Relaxed surfaces of Co2Si (I4/mcm)

Miller indices refer to the conventional cell with roughly a = 5.3 Å, c = 4.7 Å. A slab's termination, or an adsorbate's site, needn't be the most stable one. Unless it was free, the lattice is the bulk crystal's, which may come from another functional.

A (112) slab (24 Co and 12 Si atoms, net moment 1.1 μB), relaxed in r2SCAN:
36
Lattice="4.4188 0 0 0 7.4828 0 0 0 25.2169" pbc="T T F"
Co 0.711 1.871 7.26
Si 1.986 3.757 7.464
Si 1.986 7.467 7.464
Co 4.229 4.422 7.771
Co 4.229 6.802 7.771
Co 3.12 1.871 8.302
Co 1.938 5.612 8.939
Si 3.104 0.006 9.62
Co 0.937 0.687 9.637
Co 0.937 3.054 9.637
Si 3.104 3.735 9.62
Co 4.356 5.612 10.202
Co 3.171 1.871 11.019
Si 4.379 3.749 11.61
Co 2.171 4.442 11.615
Co 2.171 6.782 11.615
Si 4.379 7.475 11.61
Co 1.177 1.871 12.241
Co 4.413 5.612 12.976
Si 1.21 0.008 13.607
Co 3.418 0.7 13.602
Co 3.418 3.041 13.602
Si 1.21 3.734 13.607
Co 2.418 5.612 14.198
Co 1.234 1.871 15.015
Si 2.486 3.748 15.597
Co 0.234 4.428 15.58
Co 0.234 6.796 15.58
Si 2.486 7.476 15.597
Co 3.651 1.871 16.278
Co 2.47 5.612 16.915
Co 1.36 0.681 17.446
Co 1.36 3.061 17.446
Si 3.603 0.016 17.753
Si 3.603 3.726 17.753
Co 0.46 5.612 17.957

A (101) slab (12 Co and 6 Si atoms, net moment 0.1 μB), relaxed in r2SCAN:
18
Lattice="4.4188 0 0 -1.251 4.238 0 0 0 23.467" pbc="T T F"
Co 2.96 2.171 7.17
Si 0.709 2.836 7.165
Co 0.698 0.481 7.729
Co 1.845 4.181 8.736
Si 1.852 1.904 9.105
Co -0.321 2.511 9.43
Co 0.918 0.337 10.531
Si 3.13 0.961 10.847
Co 1.913 2.908 11.184
Co -0.077 2.325 12.283
Si 4.377 0.034 12.62
Co 2.169 0.658 12.936
Co 2.158 2.723 14.037
Si -0.015 3.329 14.362
Co -0.009 1.053 14.731
Co 2.389 0.514 15.738
Si 1.128 2.398 16.302
Co 3.295 3.062 16.297

A (211) slab (20 Co and 10 Si atoms, net moment 2.2 μB), relaxed in r2SCAN:
30
Lattice="4.4188 0 0 -0.6657 7.0473 0 0 0 23.5318" pbc="T T F"
Si 1.945 4.574 6.964
Co 0.504 0.473 7.283
Co 2.773 2.427 7.533
Co -0.313 4.929 7.648
Si 0.589 2.827 7.879
Co 1.96 6.622 7.885
Si 3.788 1.167 9.146
Co 1.818 4.318 9.307
Co -0.34 6.133 9.617
Co 1.573 1.53 9.693
Co 3.854 3.295 9.965
Si 1.871 6.495 10.18
Si 0.635 4.81 11.247
Co 3.757 0.977 11.436
Co 1.58 2.758 11.693
Co 2.839 5.187 11.839
Co 0.662 6.968 12.095
Si 3.784 3.135 12.285
Si 2.548 1.45 13.352
Co 0.565 4.65 13.567
Co 2.846 6.415 13.839
Co 0.34 1.812 13.915
Co 2.6 3.627 14.225
Si 0.631 6.778 14.386
Co 2.459 1.323 15.647
Si 3.83 5.118 15.652
Co 0.313 3.016 15.884
Co 1.646 5.519 15.998
Co 0.162 0.425 16.249
Si 2.474 3.371 16.568

A (111) slab (64 Co and 32 Si atoms, net moment 2.9 μB), relaxed in r2SCAN:
96
Lattice="7.4828 0 0 0 12.0184 0 0 0 25.731" pbc="T T F"
Co 4.415 11.155 7.236
Co 6.809 11.155 7.236
Si 3.766 8.83 7.579
Si 7.458 8.83 7.579
Si 0.032 2.67 7.662
Si 3.71 2.67 7.662
Co 5.612 1.38 7.78
Co 1.871 7.569 7.811
Co 1.871 10.292 7.925
Co 5.612 4.005 7.977
Co 0.684 0.702 8.539
Co 3.057 0.702 8.539
Co 4.441 6.847 8.544
Co 6.783 6.847 8.544
Co 1.871 3.238 9
Si 0.067 4.668 8.954
Si 3.675 4.668 8.954
Co 5.612 9.237 8.982
Si 0.015 10.563 9.273
Si 3.726 10.563 9.273
Co 1.871 5.97 9.438
Co 5.612 11.914 9.482
Co 4.409 2.578 9.95
Co 6.816 2.578 9.95
Co 0.697 8.537 9.955
Co 3.044 8.537 9.955
Co 5.612 5.047 10.364
Co 1.871 11.129 10.525
Si 3.754 0.45 10.7
Si 7.47 0.45 10.7
Si 3.758 6.41 10.657
Si 7.467 6.41 10.657
Co 5.612 7.791 10.821
Co 1.871 1.791 10.866
Co 0.679 4.333 11.33
Co 3.062 4.333 11.33
Co 4.435 10.375 11.438
Co 6.789 10.375 11.438
Co 1.871 6.928 11.929
Co 5.612 0.917 11.995
Si 3.75 8.274 12.125
Si 7.474 8.274 12.125
Si 3.749 2.272 12.157
Si 7.475 2.272 12.157
Co 5.612 3.641 12.282
Co 1.871 9.639 12.322
Co 4.447 6.179 12.839
Co 6.777 6.179 12.839
Co 0.706 0.201 12.892
Co 3.035 0.201 12.892
Co 1.871 2.739 13.449
Co 5.612 8.76 13.409
Si 0.008 4.109 13.574
Si 3.734 4.109 13.574
Si 0.008 10.124 13.606
Si 3.733 10.124 13.606
Co 1.871 5.464 13.736
Co 5.612 11.471 13.801
Co 0.694 8.023 14.293
Co 3.048 8.023 14.293
Co 4.421 2.047 14.401
Co 6.803 2.047 14.401
Co 5.612 4.589 14.865
Co 1.871 10.608 14.91
Si 0.013 5.93 15.031
Si 3.729 5.93 15.031
Si 0.016 11.989 15.074
Si 3.725 11.989 15.074
Co 5.612 7.27 15.206
Co 1.871 1.333 15.367
Co 0.667 3.803 15.781
Co 3.074 3.803 15.781
Co 4.439 9.862 15.776
Co 6.785 9.862 15.776
Co 1.871 6.485 16.249
Co 5.612 0.411 16.293
Si 3.757 7.835 16.458
Si 7.467 7.835 16.458
Co 5.612 3.142 16.731
Co 1.871 9.162 16.749
Si 3.808 1.712 16.777
Si 7.416 1.712 16.777
Co 4.426 5.679 17.192
Co 6.798 5.679 17.192
Co 0.699 11.551 17.187
Co 3.042 11.551 17.187
Co 1.871 2.375 17.754
Co 5.612 8.107 17.806
Co 5.612 10.83 17.92
Co 1.871 5.001 17.951
Si 3.773 3.711 18.069
Si 7.451 3.711 18.069
Si 0.025 9.569 18.152
Si 3.717 9.569 18.152
Co 0.673 7.244 18.495
Co 3.068 7.244 18.495
